Relaxed crystal structures

CaPdSn3 (I4mm), no spin, relaxed in r2SCAN:
{"group": "I4mm", "cell": {"a": 4.703, "c": 11.547}, "sites": [["Ca", "2a", 0, 0, 0], ["Pd", "2a", 0, 0, 0.3684], ["Sn", "2a", 0, 0, 0.5914], ["Sn", "4b", 0, 0.5, 0.2574]]}

SrPdSn3 (I4mm), relaxed in PBEsol:
{"group": "I4mm", "cell": {"a": 4.791, "c": 11.195}, "sites": [["Sr", "2a", 0, 0, 0], ["Pd", "2a", 0, 0, 0.3534], ["Sn", "2a", 0, 0, 0.5843], ["Sn", "4b", 0, 0.5, 0.2498]]}

CePd2Sn3 (Pbcm), relaxed in r2SCAN:
{"group": "Pbcm", "cell": {"a": 13.894, "b": 6.31, "c": 6.213}, "sites": [["Ce", "4d", 0.2015, 0.0131, 0.25], ["Pd", "4c", 0.4089, 0.25, 0], ["Pd", "4d", 0.1149, 0.5096, 0.25], ["Sn", "4c", 0.0024, 0.25, 0], ["Sn", "4d", 0.3044, 0.5137, 0.25], ["Sn", "4d", 0.4383, 0.8936, 0.25]]}

TmPdSn (P-62m), relaxed in r2SCAN:
{"group": "P-62m", "cell": {"a": 7.438, "c": 3.946}, "sites": [["Tm", "3f", 0.406, 0, 0], ["Pd", "1a", 0, 0, 0], ["Pd", "2d", "1/3", "2/3", 0.5], ["Sn", "3g", 0.7403, 0, 0.5]]}

SrPdSn (Pnma), no spin, relaxed in r2SCAN:
{"group": "Pnma", "cell": {"a": 7.709, "b": 4.785, "c": 8.072}, "sites": [["Sr", "4c", 0.0227, 0.25, 0.1831], ["Pd", "4c", 0.3018, 0.25, 0.8945], ["Sn", "4c", 0.1632, 0.25, 0.5753]]}
